CrCu2Pd (Fm-3m)

CrCu2Pd was built from CrMn2Ni (Fm-3m; itself a constructed crystal) by replacing Ni by Pd, then replacing Mn by Cu.

How was it computed?
PBEsol: plane-wave DFT (VASP), gave the structure
PET-OMat-S: machine-learned potential, relaxed for itself
r2SCAN: meta-GGA DFT (VASP), relaxed for itself

Computing times, on virtual CPUs of a shared Intel Xeon server
Method | k-points | One run
PBEsol (VASP) | 11×11×11 | not given
r2SCAN (VASP) | 11×11×11 | not given
TASK (VASP) | 11×11×11 | not given
RPA@PBEsol (VASP) | n/a | not given
PET-OMat-S | n/a | under 1 s on 1 CPU
PBEsol+DMFT (w2dynamics) | 18×18×18 | 14 min on 8 CPUs
One run is the wall time to compute the 4-atom cell from scratch, at fixed geometry with those k-points, plus any analysis of its bands, orbitals and charges, which differs between methods. The RPA's time for a cell covers about twenty starts of its program, on the primitive cell and several k-meshes, which count as one run. DMFT's k-points and times are for primitive cells, which can have fewer atoms, and one run covers its bands and all the iterations of its loop.

A machine-learned potential finds that this structure, once disturbed, distorts and gains at least 60 meV per atom. Bulk CrCu2Pd was computed with parallel spins. At its relaxed geometry under PBEsol, the lower of two antiparallel starts ends about 210 meV per magnetic atom lower, so the moment, gap and stability given are not the ground state's.

Where are the atoms?
data_CrCu2Pd
_symmetry_space_group_name_H-M 'Fm-3m'
_symmetry_Int_Tables_number 225
_cell_length_a 5.928
_cell_length_b 5.928
_cell_length_c 5.928
_cell_angle_alpha 90
_cell_angle_beta 90
_cell_angle_gamma 90
loop_
_atom_site_label
_atom_site_fract_x
_atom_site_fract_y
_atom_site_fract_z
Cr1 0 0 0
Cu1 0.25 0.25 0.25
Pd1 0 0 0.5

What is known of its stability?
At 0 K, PBEsol finds almost no stiffness against one strain. In PBEsol it is unstable against its elements. The RPA's numerical error is about 5 meV per atom in a crystal with a clear gap and 15 in one without (40 in a magnetic metal), or at times three times that, so it doesn't resolve smaller differences. Its formation energies count from magnetic elements whose own energies can be 0.1 to 0.2 eV per atom off. In RPA@PBEsol (VASP), at the PBEsol geometry and so with some strain energy, this crystal's formation energy from the elements is 0.091 eV/atom.

What does the calculation predict?
Method | Formation energy (eV/atom) | Spin moment per atom (μB) | Volume per atom (Å³) | Bulk modulus (GPa)
PBEsol | 0.178 | 0.99 | 13.02 | n/a
PET-OMat-S | 0.134 | n/a | 13.84 | n/a
r2SCAN | 0.032 | 1.10 | 13.48 | 143

It has no band gap in PBEsol. Dynamical mean-field theory (PBEsol+DMFT in w2dynamics; U = 4.5 eV and J = 0.7 eV on Cr d; U = 9.4 eV and J = 0.98 eV on Cu d; U = 5.1 eV and J = 0.7 eV on Pd d) describes the paramagnet at 600 K. Such results depend on U and J. The paramagnet is a bad metal, in which d electrons of Cr scatter too strongly to form quasiparticles, so it has no mass enhancement. It has unscreened d moments of up to 4.4 μB.